Relaxed structures: GaSb/In0.5625Ga0.4375As0.875Sb0.125 on GaSb(001)

Each layer is strained to the substrate's lattice, and an alloy is one quasirandom cell.

Bulk In0.5625Ga0.4375As0.875Sb0.125, strained in its (001) plane (14 As, 7 Ga, 9 In and 2 Sb atoms), relaxed in r2SCAN+rVV10:
32
Lattice="8.6394 0 0 0 8.6394 0 0 0 11.5703" pbc="T T T"
In 4.277 4.344 0.604
Ga 4.348 8.614 0.65
In 8.605 0.052 0.747
In 0.055 4.249 0.686
As 2.276 0.018 2.047
As 2.186 4.298 2.21
As 6.362 8.554 2.159
Sb 6.465 4.406 2.322
In 2.174 6.543 3.632
In 2.196 2.093 3.672
Ga 6.453 6.636 3.713
In 6.45 2.012 3.753
As 4.408 6.604 5.11
As 8.542 6.615 5.082
As 0.02 2.042 5.206
As 4.302 2.048 5.237
In 4.357 4.35 6.533
In 8.597 4.365 6.563
Ga 4.338 8.619 6.558
Ga 8.619 8.606 6.566
As 2.177 8.541 7.824
As 6.461 0.004 7.935
As 2.187 4.418 8.003
As 6.446 4.305 8.116
In 2.182 2.095 9.339
Ga 2.27 6.546 9.269
Ga 6.379 6.524 9.313
Ga 6.453 2.105 9.378
Sb 0.022 6.498 10.646
As 8.545 2.127 10.724
As 4.308 6.594 10.717
As 4.412 2.043 10.814

A superlattice of the two layers (21 As, 33 Ga, 15 In and 27 Sb atoms), relaxed in r2SCAN:
96
Lattice="8.6394 0 0 0 8.6394 0 0 0 35.691" pbc="T T T"
Ga 8.62 4.342 0.741
Ga 4.335 4.355 0.816
Ga 0.005 8.634 0.813
Ga 4.31 8.618 0.859
Sb 6.489 0.002 2.338
Sb 6.496 4.33 2.319
Sb 2.14 4.352 2.284
Sb 2.146 8.62 2.349
Ga 2.15 2.18 3.808
Ga 6.484 2.168 3.838
Ga 6.489 6.482 3.846
Ga 2.146 6.469 3.858
Sb 4.31 2.17 5.342
Sb 0.005 2.168 5.354
Sb 4.32 6.476 5.358
Sb 8.636 6.477 5.378
Ga 0.002 0.007 6.877
Ga 4.317 0.006 6.87
Ga 0 4.317 6.885
Ga 4.319 4.319 6.877
Sb 2.159 0.001 8.4
Sb 6.481 0.003 8.395
Sb 2.16 4.319 8.399
Sb 6.479 4.317 8.393
Ga 2.158 2.162 9.92
Ga 6.484 2.164 9.914
Ga 2.156 6.477 9.919
Ga 6.485 6.475 9.913
Sb 4.324 2.161 11.424
Sb 8.637 2.172 11.443
Sb 4.323 6.475 11.427
Sb 8.639 6.466 11.449
Ga 4.33 0.001 12.934
Ga 8.633 0.003 12.944
Ga 4.318 4.315 12.947
Ga 0.003 4.315 13
Sb 2.168 0.009 14.433
Sb 2.19 4.306 14.504
Sb 6.452 4.313 14.495
Sb 6.476 8.638 14.468
Ga 2.189 2.121 16.013
Ga 6.454 2.144 16.012
Ga 2.191 6.513 15.964
Ga 6.454 6.486 16.001
Sb 0.02 6.476 17.432
Sb 0.001 2.146 17.478
Sb 4.305 6.561 17.54
Sb 4.324 2.061 17.58
In 0.084 4.331 19.177
In 4.243 4.329 19.191
Ga 4.332 8.61 19.206
In 8.619 8.607 19.195
As 6.388 8.545 20.648
As 2.25 8.632 20.57
As 2.157 4.317 20.77
Sb 6.489 4.411 20.818
In 6.478 2.009 22.24
In 2.165 2.083 22.179
In 2.173 6.549 22.184
Ga 6.457 6.634 22.222
As 4.419 6.604 23.623
As 8.534 6.615 23.602
As 0.015 2.042 23.727
As 4.308 2.045 23.7
In 4.362 4.337 25.025
Ga 4.344 8.63 25.049
In 8.595 4.365 25.074
Ga 8.616 8.607 25.072
As 2.181 8.546 26.308
As 6.46 0.009 26.424
As 2.192 4.415 26.497
As 6.443 4.301 26.615
In 2.182 2.089 27.831
Ga 6.377 6.531 27.793
Ga 2.274 6.554 27.751
Ga 6.454 2.096 27.869
Sb 0.022 6.512 29.122
As 8.542 2.109 29.211
As 4.31 6.605 29.19
As 4.415 2.03 29.296
In 4.283 4.346 30.614
In 0.049 4.249 30.705
Ga 4.35 8.608 30.713
In 8.601 0.045 30.827
As 2.284 0.02 32.117
As 2.191 4.3 32.193
As 6.351 8.546 32.245
Sb 6.459 4.421 32.327
In 2.18 6.507 33.648
In 2.216 2.136 33.69
In 6.426 2.052 33.777
Ga 6.447 6.603 33.781
As 8.566 6.533 35.114
As 0.02 2.131 35.184
As 4.382 6.509 35.172
As 4.298 2.149 35.298
